Relaxed structures from a DFT study of the Σ15 (5-12)[11-2] symmetric tilt grain boundary in CsCl-type NiAl

They can include metastable forms and reference structures, such as a clean host or a free molecule. Learned potentials proposed many of the starting structures, and made any amorphous part.

One form of the boundary (44 Al and 44 Ni atoms), relaxed in r2SCAN:
88
Lattice="7.0148 0 0 0 6.4036 0 0 0 23.6546" pbc="T T T"
Al 3.593 2.285 0.069
Ni 0.069 5.468 0.084
Ni 5.938 2.934 0.596
Al 2.411 6.115 0.578
Ni 4.743 0.355 1.11
Al 1.253 3.574 1.115
Al 0.073 1.003 1.626
Ni 3.606 4.22 1.595
Ni 2.397 1.623 2.141
Al 5.911 4.836 2.179
Al 4.756 2.299 2.657
Ni 1.212 5.519 2.687
Ni 0.09 2.896 3.207
Al 3.554 6.099 3.203
Al 2.452 3.604 3.63
Ni 5.896 0.399 3.689
Ni 4.743 4.152 4.313
Al 1.251 0.93 4.366
Ni 3.577 1.67 4.649
Al 0.056 4.865 4.751
Al 5.962 2.242 5.39
Ni 2.396 5.344 5.396
Ni 1.316 2.981 5.548
Al 4.665 6.163 5.689
Al 3.63 3.341 6.492
Ni 2.369 1.008 6.761
Ni 5.944 4.232 6.753
Al 0.014 0.13 7.113
Al 0.961 2.851 7.795
Ni 5.647 2.067 8.017
Ni 4.597 6.043 7.95
Al 2.273 5.361 8.122
Al 3.403 1.57 8.806
Ni 6.972 4.804 8.903
Ni 1.093 0.894 9.225
Al 4.626 4.041 9.179
Al 5.789 0.325 9.846
Ni 2.215 3.505 9.826
Al 6.899 2.813 10.31
Ni 3.441 5.995 10.321
Ni 4.569 2.23 10.847
Al 1.099 5.422 10.879
Al 2.245 1.548 11.351
Ni 5.755 4.749 11.371
Ni 6.945 0.936 11.912
Al 3.422 4.119 11.896
Al 4.604 0.289 12.405
Ni 1.076 3.47 12.423
Al 5.762 2.829 12.942
Ni 2.272 6.048 12.937
Ni 3.409 2.183 13.423
Al 6.942 5.4 13.453
Al 1.104 1.567 14.006
Ni 4.617 4.781 13.968
Ni 5.803 0.885 14.514
Al 2.259 4.105 14.484
Al 3.46 0.305 15.03
Ni 6.925 3.508 15.034
Al 4.563 2.8 15.457
Ni 1.119 6.004 15.517
Ni 2.272 2.251 16.141
Al 5.764 5.474 16.193
Ni 3.438 4.734 16.477
Al 6.958 1.539 16.578
Ni 4.619 1.06 17.223
Al 1.052 4.162 17.217
Ni 5.698 3.423 17.375
Al 2.35 0.241 17.516
Al 3.385 3.062 18.319
Ni 1.071 2.172 18.58
Ni 4.645 5.396 18.588
Al 7.001 6.273 18.941
Al 6.054 3.553 19.622
Ni 2.417 0.36 19.778
Ni 1.367 4.337 19.845
Al 4.742 1.042 19.949
Al 3.612 4.834 20.633
Ni 0.043 1.6 20.73
Al 2.389 2.362 21.006
Ni 5.922 5.509 21.053
Ni 4.8 2.899 21.653
Al 1.226 6.078 21.673
Ni 3.574 0.409 22.148
Al 0.116 3.591 22.137
Al 5.915 0.982 22.707
Ni 2.446 4.173 22.674
Ni 1.26 1.655 23.199
Al 4.769 4.856 23.178

One form of the boundary (44 Al and 44 Ni atoms), relaxed in r2SCAN:
88
Lattice="7.0148 0 0 0 6.4036 0 0 0 23.654" pbc="T T T"
Ni 5.776 2.845 0.072
Al 2.251 6.029 0.067
Ni 4.58 0.266 0.585
Al 1.093 3.489 0.604
Al 6.926 0.915 1.112
Ni 3.434 4.136 1.098
Ni 2.244 1.545 1.638
Al 5.749 4.748 1.658
Al 4.603 2.218 2.129
Ni 1.058 5.431 2.162
Ni 6.945 2.791 2.688
Al 3.388 6.013 2.699
Ni 5.719 0.301 3.183
Al 2.277 3.525 3.165
Al 1.115 0.838 3.83
Ni 4.597 4.095 3.782
Ni 3.462 1.601 4.105
Al 6.907 4.77 4.203
Al 5.776 2.157 4.888
Ni 2.134 5.267 4.995
Ni 1.084 2.839 5.06
Al 4.464 6.05 5.215
Al 3.518 3.333 5.893
Ni 5.874 4.209 6.248
Ni 2.438 1.031 6.257
Al 0.125 0.141 6.516
Al 1.162 2.963 7.321
Ni 4.828 6.186 7.46
Ni 5.91 2.144 7.616
Al 2.459 5.445 7.619
Al 3.567 1.665 8.257
Ni 0.072 4.872 8.358
Al 4.761 4.134 8.643
Ni 1.239 0.951 8.695
Ni 2.392 3.603 9.32
Al 5.963 0.403 9.379
Al 0.051 2.899 9.807
Ni 3.6 6.1 9.801
Ni 4.723 2.319 10.321
Al 1.252 5.502 10.351
Al 2.407 1.636 10.83
Ni 5.908 4.826 10.868
Ni 0.102 1.02 11.413
Al 3.584 4.207 11.383
Al 4.763 0.374 11.894
Ni 1.239 3.559 11.899
Al 5.921 2.915 12.431
Ni 2.434 6.138 12.412
Ni 3.581 2.268 12.925
Al 0.089 5.488 12.939
Al 1.265 1.656 13.485
Ni 4.77 4.858 13.465
Ni 5.956 0.973 13.989
Al 2.411 4.185 13.956
Al 3.627 0.391 14.526
Ni 0.07 3.613 14.515
Al 4.738 2.878 14.992
Ni 1.296 6.103 15.01
Ni 2.417 2.308 15.609
Al 5.899 5.565 15.657
Ni 3.553 4.803 15.932
Al 0.108 1.634 16.03
Al 1.239 4.246 16.715
Ni 4.88 1.136 16.822
Ni 5.931 3.565 16.887
Al 2.551 0.353 17.042
Al 3.497 3.071 17.72
Ni 1.14 2.194 18.075
Ni 4.577 5.373 18.084
Al 6.89 6.263 18.343
Al 5.852 3.44 19.148
Ni 2.187 0.218 19.287
Al 4.556 0.959 19.446
Ni 1.105 4.259 19.443
Al 3.447 4.738 20.084
Ni 6.943 1.531 20.185
Al 2.254 2.269 20.47
Ni 5.776 5.452 20.522
Ni 4.622 2.8 21.147
Al 1.052 6 21.206
Ni 3.415 0.304 21.628
Al 6.964 3.505 21.634
Ni 2.292 4.085 22.148
Al 5.763 0.902 22.178
Ni 1.107 1.577 22.695
Al 4.608 4.767 22.657
Al 3.431 2.197 23.21
Ni 6.913 5.383 23.24

One form of the boundary (46 Al and 46 Ni atoms), relaxed in r2SCAN:
92
Lattice="7.0148 0 0 0 6.4036 0 0 0 24.7719" pbc="T T T"
Al 1.845 0.363 0.039
Ni 5.351 3.56 0.031
Ni 4.162 1.048 0.533
Al 0.691 4.237 0.523
Al 6.514 1.627 1.066
Ni 3.049 4.835 1.09
Ni 1.842 2.33 1.544
Al 5.411 5.542 1.495
Al 4.212 2.863 2.236
Ni 0.694 6.083 2.192
Ni 6.531 3.603 2.525
Al 3.025 0.397 2.622
Ni 5.381 0.871 3.264
Al 1.916 4.171 3.256
Ni 4.291 4.919 3.431
Al 0.627 1.701 3.553
Al 6.596 5.268 4.377
Ni 5.31 2.924 4.637
Ni 1.895 6.153 4.625
Al 2.951 2.047 5.005
Al 3.879 4.749 5.672
Ni 0.493 1.527 5.809
Ni 1.539 3.967 5.85
Al 5.191 0.857 5.999
Al 6.331 3.472 6.693
Ni 2.886 0.308 6.787
Ni 4.024 2.802 7.117
Al 0.539 5.939 7.064
Al 1.688 2.233 7.711
Ni 5.131 5.399 7.716
Ni 6.359 1.493 8.188
Al 2.802 4.717 8.196
Al 4.014 0.924 8.77
Ni 0.468 4.13 8.756
Ni 1.655 0.256 9.228
Al 5.162 3.448 9.253
Ni 2.826 2.836 9.803
Al 6.326 6.023 9.776
Al 0.488 2.187 10.3
Ni 3.997 5.379 10.313
Ni 5.166 1.54 10.837
Al 1.658 4.748 10.83
Al 2.822 0.9 11.353
Ni 6.326 4.107 11.36
Ni 0.473 0.251 11.822
Al 3.993 3.454 11.876
Ni 1.663 2.844 12.417
Al 5.17 6.041 12.425
Al 6.324 2.167 12.909
Ni 2.852 5.356 12.918
Ni 3.966 1.568 13.476
Al 0.501 4.776 13.451
Al 1.603 0.862 13.881
Ni 5.173 4.073 13.93
Ni 6.321 0.321 14.578
Al 2.803 3.541 14.621
Ni 0.484 2.801 14.91
Al 3.989 6.006 15.008
Al 5.099 2.233 15.642
Ni 1.634 5.533 15.65
Ni 2.724 1.485 15.817
Al 6.388 4.702 15.939
Al 0.419 1.135 16.763
Ni 5.12 0.25 17.01
Ni 1.705 3.48 17.023
Al 4.064 4.357 17.391
Al 3.136 1.654 18.058
Ni 5.475 2.437 18.236
Ni 6.522 4.877 18.195
Al 1.824 5.547 18.385
Al 0.684 2.931 19.079
Ni 4.129 6.096 19.173
Al 6.476 0.465 19.45
Ni 2.991 3.601 19.503
Ni 1.884 1.005 20.102
Al 5.327 4.17 20.097
Al 4.213 1.686 20.582
Ni 0.656 4.911 20.574
Ni 6.546 2.274 21.142
Al 3.001 5.48 21.156
Al 1.853 2.956 21.639
Ni 5.359 6.148 21.614
Al 0.688 0.381 22.162
Ni 4.189 3.567 22.189
Ni 3.017 1.025 22.698
Al 6.526 4.217 22.686
Al 5.357 1.656 23.216
Ni 1.848 4.863 23.223
Ni 0.689 2.297 23.745
Al 4.193 5.504 23.738
Ni 6.542 6.153 24.208
Al 3.022 2.949 24.262

One form of the boundary (92 Al and 92 Ni atoms), relaxed in r2SCAN:
184
Lattice="7.0148 6.4036 0 -7.0148 6.4036 0 0 0 24.7563" pbc="T T T"
Ni 5.005 4.62 0.319
Al 1.504 7.841 0.339
Al 1.496 1.39 0.382
Ni -2.015 4.572 0.385
Al 0.304 5.225 0.945
Ni -3.172 8.43 0.867
Ni 3.847 8.434 0.873
Al 0.305 11.643 0.94
Al -0.849 2.654 1.446
Ni 2.643 5.903 1.434
Al -0.859 9.117 1.409
Ni -4.406 5.859 1.501
Al -2.027 6.49 1.936
Al 5.013 6.505 1.937
Ni 1.476 3.312 2
Ni 1.465 9.77 2.029
Ni 0.329 7.258 2.335
Al -3.163 3.967 2.43
Al 3.868 3.982 2.377
Ni 0.315 0.771 2.473
Al 2.651 7.803 2.948
Al -4.344 7.779 2.957
Ni -0.868 4.434 3.103
Ni -0.84 10.931 3.088
Ni -2.052 2.027 3.522
Al 1.477 5.295 3.543
Ni -2.048 8.458 3.482
Al -5.503 5.34 3.732
Ni 3.909 5.846 4.006
Ni -3.081 5.829 4.092
Al 0.454 2.563 4.216
Al 0.419 8.965 4.208
Ni 2.775 3.39 4.338
Al -0.765 6.531 4.279
Ni 2.734 9.773 4.368
Al 6.156 6.546 4.539
Al -2.129 10.203 5.418
Al -2.24 3.859 5.494
Ni 0.113 4.556 5.524
Al -3.553 7.739 5.509
Al 3.499 7.738 5.516
Ni 0.099 10.919 5.534
Ni -5.904 6.938 5.852
Ni 0.944 6.983 5.948
Al 2.726 5.237 6.005
Ni 5.025 6.09 6.538
Ni 1.938 2.992 6.597
Ni 2.008 9.416 6.588
Ni -3.81 5.494 6.673
Al -1.471 6.298 6.662
Al -0.36 2.291 6.86
Al -0.287 8.832 6.971
Ni -2.598 8.296 7.631
Ni 4.385 8.339 7.618
Al 0.931 11.454 7.583
Al 0.83 5.022 7.707
Ni -1.49 4.282 7.94
Al -4.927 7.49 8.025
Al 2.083 7.502 8.039
Ni -1.394 10.705 8.039
Ni -0.345 0.492 8.499
Al -3.816 3.772 8.546
Al 3.201 3.793 8.525
Ni -0.297 6.965 8.66
Ni 0.854 3.005 9.034
Al 4.361 6.274 8.992
Al -2.657 6.258 9.07
Ni 0.883 9.479 9.09
Al -1.459 2.435 9.635
Ni -4.98 5.644 9.664
Ni 2.022 5.684 9.733
Al -1.461 8.881 9.672
Al -0.334 4.972 10.146
Ni -3.799 8.201 10.104
Ni 3.209 8.209 10.119
Al -0.32 11.41 10.133
Al 0.839 1.143 10.624
Ni -2.671 4.349 10.655
Ni 4.338 4.403 10.652
Al 0.859 7.596 10.706
Al 2.011 3.704 11.155
Ni -1.471 6.923 11.187
Ni 5.526 6.916 11.188
Al 2.018 10.124 11.185
Ni -0.312 3.048 11.712
Al -3.809 6.292 11.709
Al 3.212 6.321 11.747
Ni -0.317 9.516 11.761
Ni 0.851 5.647 12.233
Ni -6.173 5.656 12.235
Al -2.648 8.852 12.233
Al -2.645 2.438 12.25
Al -1.504 4.966 12.717
Ni -5.005 8.187 12.697
Ni 2.015 8.235 12.763
Al -1.496 11.417 12.76
Ni 3.172 4.378 13.245
Al -0.305 1.164 13.318
Ni -3.847 4.373 13.251
Al -0.304 7.582 13.323
Al 0.859 3.69 13.787
Ni -2.643 6.904 13.812
Al 0.849 10.153 13.824
Ni 4.406 6.948 13.88
Al -5.013 6.302 14.315
Al 2.027 6.317 14.314
Ni -1.465 3.037 14.407
Ni -1.476 9.495 14.378
Ni -0.329 5.549 14.713
Al -3.868 8.825 14.755
Al 3.163 8.84 14.808
Ni -0.315 12.036 14.851
Al -2.651 5.005 15.326
Al 4.344 5.028 15.335
Ni 0.84 1.876 15.466
Ni 0.868 8.373 15.481
Ni 2.048 4.349 15.861
Al -1.477 7.512 15.922
Ni 2.052 10.78 15.901
Al 5.503 7.468 16.11
Ni -3.909 6.961 16.384
Ni 3.081 6.979 16.471
Al -0.419 3.843 16.587
Al -0.454 10.245 16.594
Ni -2.734 3.034 16.747
Al 0.765 6.276 16.657
Ni -2.775 9.418 16.716
Al -6.156 6.261 16.917
Al 2.129 2.604 17.796
Ni -0.099 1.889 17.912
Al -3.499 5.069 17.894
Al 3.553 5.068 17.887
Ni -0.113 8.251 17.902
Al 2.24 8.949 17.872
Ni 5.904 5.869 18.23
Ni -0.944 5.825 18.326
Al -2.726 7.57 18.383
Ni -5.025 6.717 18.916
Ni -2.008 3.392 18.966
Al 1.471 6.51 19.04
Ni -1.938 9.815 18.976
Ni 3.81 7.313 19.051
Al 0.36 10.516 19.238
Al 0.287 3.975 19.349
Al -0.931 1.353 19.961
Ni -4.385 4.468 19.996
Ni 2.598 4.511 20.009
Al -0.83 7.785 20.085
Ni 1.49 8.525 20.318
Ni 1.394 2.102 20.417
Al -2.083 5.306 20.418
Al 4.927 5.317 20.403
Al -3.201 9.014 20.903
Al 3.816 9.035 20.924
Ni 0.345 12.315 20.877
Ni 0.297 5.842 21.038
Al -4.361 6.533 21.371
Al 2.657 6.549 21.448
Ni -0.854 9.802 21.412
Ni -0.883 3.328 21.468
Ni 4.98 7.164 22.042
Al 1.459 10.372 22.013
Al 1.461 3.926 22.05
Ni -2.022 7.124 22.111
Al 0.32 1.397 22.511
Ni -3.209 4.598 22.497
Ni 3.799 4.606 22.482
Al 0.334 7.835 22.524
Ni -4.338 8.404 23.03
Ni 2.671 8.458 23.033
Al -0.839 11.664 23.002
Al -0.859 5.212 23.084
Al -2.011 9.103 23.533
Al -2.018 2.683 23.563
Ni -5.526 5.891 23.566
Ni 1.471 5.884 23.565
Ni 0.317 3.291 24.139
Al -3.212 6.486 24.125
Al 3.809 6.515 24.087
Ni 0.312 9.759 24.09
Al 2.648 3.955 24.611
Ni -0.851 7.161 24.611
Ni 6.173 7.151 24.614
Al 2.645 10.369 24.628

One form of the boundary (46 Al and 46 Ni atoms), relaxed in r2SCAN:
92
Lattice="7.0148 0 0 0 6.4036 0 0 0 24.8419" pbc="T T T"
Al 2.445 1.596 0.325
Ni 5.999 4.797 0.281
Ni 4.776 2.249 0.8
Al 1.297 5.476 0.821
Al 0.153 2.881 1.284
Ni 3.632 6.108 1.368
Al 5.997 0.311 1.789
Ni 2.46 3.557 1.807
Al 4.791 4.154 2.382
Ni 1.278 0.939 2.512
Ni 0.114 4.818 2.88
Al 3.613 1.637 2.971
Ni 6.021 2.213 3.211
Al 2.566 5.446 3.475
Al 1.319 2.908 3.93
Ni 4.919 6.085 3.875
Al 6.971 0.655 4.836
Al 5.894 3.986 4.934
Ni 4.662 1.816 5.148
Ni 2.355 0.899 5.15
Ni 1.088 4.962 5.209
Al 3.208 3.539 5.871
Al 4.493 6.099 6.309
Ni 0.92 2.786 6.379
Al 5.731 2.204 7.103
Ni 2.325 5.452 7.131
Ni 3.393 1.596 7.45
Al 6.929 4.821 7.411
Al 1.047 0.925 7.861
Ni 4.553 4.204 7.962
Al 2.211 3.502 8.51
Ni 5.709 0.255 8.551
Ni 6.902 2.887 9.037
Al 3.401 6.092 9.1
Ni 1.039 5.458 9.532
Al 4.535 2.239 9.565
Ni 2.202 1.598 10.038
Al 5.718 4.767 10.081
Al 6.894 0.965 10.59
Ni 3.387 4.151 10.661
Ni 4.573 0.303 11.143
Al 1.048 3.521 11.124
Ni 5.702 2.866 11.664
Al 2.211 6.088 11.655
Ni 6.885 5.443 12.112
Al 3.363 2.209 12.168
Ni 1.016 1.606 12.702
Al 4.57 4.808 12.746
Al 5.718 0.927 13.241
Ni 2.239 4.155 13.221
Al 6.861 3.522 13.705
Ni 3.382 0.296 13.789
Ni 4.554 2.846 14.228
Al 1.018 6.093 14.21
Al 2.224 2.249 14.803
Ni 5.736 5.464 14.933
Ni 6.901 1.586 15.301
Al 3.401 4.766 15.392
Ni 0.994 4.191 15.632
Al 4.448 0.958 15.896
Ni 2.096 0.319 16.296
Al 5.696 3.496 16.351
Al 0.044 5.748 17.257
Al 1.121 2.418 17.355
Ni 5.926 1.441 17.63
Ni 2.353 4.587 17.569
Ni 4.659 5.504 17.571
Al 3.807 2.865 18.292
Al 2.522 0.305 18.73
Ni 6.095 3.618 18.8
Al 1.284 4.2 19.524
Ni 4.69 0.952 19.552
Al 0.086 1.583 19.832
Ni 3.622 4.807 19.871
Al 5.967 5.479 20.282
Ni 2.462 2.2 20.383
Al 4.804 2.901 20.931
Ni 1.306 6.149 20.972
Al 3.614 0.311 21.521
Ni 0.113 3.517 21.458
Ni 5.976 0.945 21.953
Al 2.479 4.164 21.986
Al 1.297 1.637 22.502
Ni 4.813 4.805 22.459
Al 0.121 5.438 23.011
Ni 3.627 2.252 23.082
Al 5.966 2.882 23.545
Ni 2.441 6.1 23.564
Al 4.803 0.316 24.076
Ni 1.312 3.537 24.085
Ni 0.129 0.96 24.533
Al 3.651 4.195 24.589

One form of the boundary (48 Al and 48 Ni atoms), relaxed in r2SCAN:
96
Lattice="7.0148 0 0 0 6.4036 0 0 0 25.7702" pbc="T T T"
Al 3.744 2.455 0.133
Ni 0.201 5.666 0.225
Ni 6.047 3.093 0.703
Al 2.544 6.275 0.728
Ni 4.897 0.538 1.227
Al 1.393 3.726 1.213
Al 0.234 1.19 1.738
Ni 3.72 4.359 1.715
Ni 2.582 1.821 2.254
Al 6.057 5.01 2.276
Al 4.899 2.453 2.8
Ni 1.378 5.644 2.791
Ni 0.218 3.097 3.329
Al 3.734 6.292 3.301
Ni 6.082 0.535 3.848
Al 2.557 3.725 3.838
Al 1.412 1.187 4.326
Ni 4.896 4.381 4.346
Ni 3.744 1.788 4.9
Al 0.196 4.993 4.902
Al 6.063 2.485 5.437
Ni 2.558 5.672 5.363
Al 4.927 6.267 5.935
Ni 1.392 3.059 5.974
Ni 0.246 0.59 6.36
Al 3.754 3.751 6.401
Al 2.553 1.142 7.038
Ni 6.004 4.292 7.201
Ni 4.84 1.777 7.432
Al 1.331 5.01 7.353
Ni 3.806 5.654 8.014
Al 0.43 2.474 8.212
Ni 2.746 3.243 8.453
Al 6.216 6.389 8.469
Al 3.385 1.297 9.747
Ni 5.682 2.043 9.672
Al 2.163 5.28 9.69
Ni 6.913 4.481 9.794
Al 4.472 4.044 10.175
Ni 0.902 0.794 10.42
Ni 2.113 3.215 10.944
Al 5.642 0.089 11.049
Al 6.823 2.698 11.558
Ni 3.322 5.929 11.589
Ni 4.426 2.065 11.961
Al 0.927 5.222 12.019
Al 2.109 1.381 12.53
Ni 5.578 4.58 12.485
Al 3.271 3.949 13.018
Ni 6.814 0.738 13.111
Al 4.471 0.129 13.613
Ni 0.968 3.311 13.588
Al 5.622 2.678 14.098
Ni 2.117 5.865 14.112
Ni 3.295 2.044 14.6
Al 6.781 5.213 14.623
Ni 4.433 4.583 15.139
Al 0.958 1.393 15.162
Ni 5.636 0.76 15.676
Al 2.116 3.951 15.685
Al 3.281 0.112 16.186
Ni 6.797 3.306 16.214
Al 4.457 2.678 16.723
Ni 0.933 5.868 16.733
Ni 2.119 2.023 17.231
Al 5.603 5.217 17.211
Al 6.818 1.41 17.787
Ni 3.27 4.616 17.785
Ni 4.456 0.732 18.248
Al 0.952 3.918 18.322
Al 2.088 0.137 18.82
Ni 5.623 3.345 18.859
Ni 6.769 5.814 19.245
Al 3.261 2.653 19.286
Al 4.462 5.261 19.923
Ni 1.011 2.111 20.086
Al 5.683 1.394 20.238
Ni 2.175 4.627 20.317
Ni 3.209 0.75 20.899
Al 6.584 3.929 21.097
Ni 4.269 3.16 21.338
Al 0.799 0.015 21.354
Al 4.852 1.124 22.576
Ni 1.333 4.36 22.557
Al 3.629 5.107 22.632
Ni 0.102 1.923 22.679
Al 2.542 2.359 23.06
Ni 6.113 5.61 23.305
Ni 4.902 3.188 23.829
Al 1.373 6.314 23.934
Al 0.192 3.706 24.443
Ni 3.693 0.475 24.474
Ni 2.589 4.339 24.846
Al 6.088 1.182 24.904
Ni 1.436 1.823 25.37
Al 4.906 5.023 25.416

The cleaved cell (44 Al and 44 Ni atoms), relaxed in r2SCAN:
88
Lattice="7.0148 0 0 0 6.4036 0 0 0 36.6546" pbc="T T F"
Ni 2.226 0.852 6.606
Al 6.938 0.28 6.972
Al 1.05 2.779 7.434
Ni 4.621 6.191 7.55
Al 2.29 5.335 7.904
Ni 5.816 2.146 8.09
Al 3.45 1.635 8.428
Ni 6.962 4.703 8.438
Al 4.619 4.145 8.871
Ni 1.113 0.889 9.082
Ni 2.249 3.488 9.517
Al 5.782 0.253 9.562
Ni 3.409 6.04 10.049
Al 6.934 2.832 10.072
Ni 4.569 2.234 10.538
Al 1.071 5.373 10.563
Al 2.258 1.56 11.09
Ni 5.736 4.743 11.113
Ni 6.952 0.905 11.648
Al 3.418 4.125 11.607
Al 4.6 0.287 12.125
Ni 1.082 3.472 12.162
Al 5.76 2.822 12.661
Ni 2.257 6.041 12.662
Ni 3.413 2.182 13.143
Al 6.932 5.386 13.183
Al 1.102 1.566 13.742
Ni 4.602 4.776 13.711
Ni 5.799 0.876 14.228
Al 2.255 4.097 14.219
Al 3.452 0.299 14.76
Ni 6.92 3.503 14.771
Al 4.558 2.792 15.189
Ni 1.111 6.001 15.247
Ni 2.266 2.238 15.881
Al 5.755 5.467 15.926
Ni 3.434 4.728 16.209
Al 6.947 1.532 16.31
Al 1.044 4.152 16.949
Ni 4.604 1.05 16.953
Ni 5.688 3.416 17.112
Al 2.339 0.225 17.257
Al 3.372 3.052 18.057
Ni 1.056 2.163 18.317
Ni 4.631 5.388 18.329
Al 6.991 6.267 18.68
Al 6.048 3.546 19.36
Ni 2.416 0.366 19.519
Ni 1.366 4.336 19.569
Al 4.739 1.037 19.694
Al 3.603 4.834 20.381
Ni 0.04 1.595 20.472
Al 2.382 2.365 20.752
Ni 5.918 5.498 20.795
Ni 4.796 2.903 21.4
Al 1.225 6.074 21.413
Ni 3.571 0.411 21.892
Al 0.112 3.588 21.882
Al 5.914 0.978 22.449
Ni 2.442 4.172 22.442
Ni 1.248 1.654 22.933
Al 4.766 4.857 22.926
Al 3.586 2.281 23.472
Ni 0.079 5.47 23.488
Ni 5.929 2.93 23.999
Al 2.412 6.116 23.991
Ni 4.745 0.361 24.499
Al 1.251 3.575 24.531
Al 0.072 1.008 25.045
Ni 3.603 4.198 25.012
Ni 2.389 1.633 25.539
Al 5.931 4.854 25.558
Al 4.738 2.261 26.094
Ni 1.225 5.524 26.116
Ni 0.062 2.926 26.605
Al 3.586 6.126 26.587
Ni 5.918 0.375 27.134
Al 2.435 3.543 27.096
Ni 4.782 4.183 27.568
Al 1.273 1.033 27.783
Ni 3.615 1.59 28.223
Al 0.103 4.926 28.225
Ni 2.468 5.436 28.567
Al 5.957 2.222 28.749
Ni 1.273 3.078 29.106
Al 4.719 6.069 29.222
Al 3.593 3.571 29.682
Ni 5.897 4.143 30.049

The cleaved cell (44 Al and 44 Ni atoms), relaxed in r2SCAN:
88
Lattice="7.0148 0 0 0 6.4036 0 0 0 36.6546" pbc="T T F"
Ni 2.312 0.925 6.825
Ni 5.98 4.367 6.937
Al 0.003 0.264 7.13
Al 1.111 2.88 7.578
Ni 4.675 6.284 7.7
Al 2.452 5.402 8.108
Ni 5.921 2.213 8.235
Al 3.56 1.757 8.617
Ni 0.217 4.804 8.808
Al 4.774 4.238 9.074
Ni 1.24 0.97 9.234
Al 5.922 0.344 9.744
Ni 2.395 3.575 9.732
Ni 3.576 6.137 10.238
Al 0.067 2.888 10.273
Ni 4.711 2.329 10.725
Al 1.259 5.486 10.821
Al 2.411 1.644 11.287
Ni 5.898 4.833 11.297
Al 3.58 4.21 11.81
Ni 0.087 0.994 11.852
Al 4.758 0.372 12.319
Ni 1.238 3.547 12.364
Al 5.912 2.915 12.861
Ni 2.434 6.132 12.873
Ni 3.582 2.263 13.363
Al 0.079 5.477 13.388
Al 1.258 1.647 13.933
Ni 4.753 4.856 13.916
Ni 5.948 0.968 14.416
Al 2.406 4.173 14.41
Al 3.621 0.386 14.978
Ni 0.061 3.605 14.96
Al 4.731 2.87 15.438
Ni 1.291 6.097 15.46
Ni 2.412 2.294 16.068
Al 5.892 5.56 16.102
Ni 3.549 4.792 16.384
Al 0.097 1.626 16.476
Al 1.229 4.233 17.162
Ni 4.872 1.13 17.281
Ni 5.92 3.559 17.334
Al 2.543 0.34 17.497
Al 3.487 3.061 18.175
Ni 1.125 2.183 18.53
Ni 4.571 5.361 18.537
Al 6.883 6.254 18.797
Al 5.853 3.423 19.597
Ni 2.182 0.208 19.746
Al 4.553 0.947 19.902
Ni 1.1 4.249 19.911
Al 3.445 4.727 20.54
Ni 6.942 1.522 20.65
Al 2.249 2.26 20.929
Ni 5.777 5.438 20.97
Ni 4.623 2.793 21.606
Al 1.051 5.991 21.669
Ni 3.415 0.294 22.076
Al 6.961 3.497 22.099
Al 5.765 0.893 22.639
Ni 2.295 4.075 22.623
Ni 1.095 1.57 23.146
Al 4.616 4.763 23.104
Al 3.43 2.176 23.666
Ni 6.915 5.385 23.718
Ni 5.765 2.836 24.197
Al 2.251 6.019 24.195
Ni 4.587 0.257 24.686
Al 1.093 3.485 24.727
Ni 3.461 4.107 25.181
Al 6.929 0.917 25.262
Ni 2.246 1.54 25.724
Al 5.772 4.757 25.78
Al 4.6 2.169 26.297
Ni 1.066 5.427 26.339
Ni 6.931 2.833 26.813
Al 3.428 6.044 26.778
Al 2.297 3.466 27.242
Ni 5.777 0.262 27.392
Ni 4.649 4.109 27.834
Al 1.126 0.912 27.97
Ni 3.48 1.562 28.424
Al 6.949 4.774 28.487
Ni 2.299 5.332 28.782
Al 5.821 2.204 28.952
Ni 1.169 2.924 29.217
Al 4.5 6.037 29.348
Al 3.381 3.5 29.83
